Relaxed surfaces of C7N14Mg9O2H2F2 (P-3m1)

Miller indices refer to the conventional cell with roughly a = 3.2 Å, c = 42.6 Å. A slab's termination, or an adsorbate's site, needn't be the most stable one. Unless it was free, the lattice is the bulk crystal's, which may come from another functional.

A (0001) slab (7 C, 2 F, 2 H, 9 Mg, 14 N and 2 O atoms), relaxed in r2SCAN+rVV10 with the first 28 atoms held:
36
Lattice="3.2187 0 0 -1.6094 2.7875 0 0 0 55.1236" pbc="T T F"
C 0 0 11.49
N 0 0 12.712
Mg 0 1.858 13.849
N 1.609 0.929 14.987
C 1.609 0.929 16.209
N 1.609 0.929 17.432
Mg 0 0 18.569
N 0 1.858 19.707
C 0 1.858 20.929
N 0 1.858 22.152
Mg 1.609 0.929 23.289
N 0 0 24.427
C 0 0 25.649
N 0 0 26.872
Mg 0 1.858 28.009
N 1.609 0.929 29.147
C 1.609 0.929 30.369
N 1.609 0.929 31.592
Mg 0 0 32.729
N 0 1.858 33.867
C 0 1.858 35.089
N 0 1.858 36.312
Mg 1.609 0.929 37.449
N 0 0 38.587
C 0 0 39.809
N 0 0 41.031
Mg 0 1.858 42.175
O 1.609 0.929 43.181
H 0 1.858 7.161
O 0 1.858 8.119
Mg 1.609 0.929 9.123
N 0 0 10.267
H 1.609 0.929 44.139
F 1.609 0.929 46.242
Mg 0 0 47.106
F 0 1.858 47.983

A (0001) slab (14 C, 4 F, 4 H, 18 Mg, 28 N and 4 O atoms), relaxed in r2SCAN+rVV10 with the first 38 atoms held:
72
Lattice="3.2187 0 0 -1.6094 2.7875 0 0 0 98.0217" pbc="T T F"
N 0 0 26.872
Mg 0 1.858 28.009
N 1.609 0.929 29.147
C 1.609 0.929 30.369
N 1.609 0.929 31.592
Mg 0 0 32.729
N 0 1.858 33.867
C 0 1.858 35.089
N 0 1.858 36.312
Mg 1.609 0.929 37.449
N 0 0 38.587
C 0 0 39.809
N 0 0 41.031
Mg 0 1.858 42.175
O 1.609 0.929 43.181
H 1.609 0.929 44.139
F 1.609 0.929 46.233
Mg 0 0 47.098
F 0 1.858 47.964
H 0 1.858 50.058
O 0 1.858 51.015
Mg 1.609 0.929 52.022
N 0 0 53.166
C 0 0 54.388
N 0 0 55.61
Mg 0 1.858 56.748
N 1.609 0.929 57.885
C 1.609 0.929 59.108
N 1.609 0.929 60.33
Mg 0 0 61.467
N 0 1.858 62.605
C 0 1.858 63.827
N 0 1.858 65.05
Mg 1.609 0.929 66.187
N 0 0 67.325
C 0 0 68.547
N 0 0 69.77
Mg 0 1.858 70.907
H 0 1.858 7.161
O 0 1.858 8.119
Mg 1.609 0.929 9.123
N 0 0 10.267
C 0 0 11.49
N 0 0 12.712
Mg 0 1.858 13.849
N 1.609 0.929 14.987
C 1.609 0.929 16.21
N 1.609 0.929 17.432
Mg 0 0 18.569
N 0 1.858 19.707
C 0 1.858 20.929
N 0 1.858 22.152
Mg 1.609 0.929 23.289
N 0 0 24.427
C 0 0 25.649
N 1.609 0.929 72.045
C 1.609 0.929 73.267
N 1.609 0.929 74.49
Mg 0 0 75.627
N 0 1.858 76.765
C 0 1.858 77.987
N 0 1.858 79.21
Mg 1.609 0.929 80.347
N 0 0 81.485
C 0 0 82.707
N 0 0 83.929
Mg 0 1.858 85.073
O 1.609 0.929 86.079
H 1.609 0.929 87.037
F 1.609 0.929 89.14
Mg 0 0 90.004
F 0 1.858 90.881
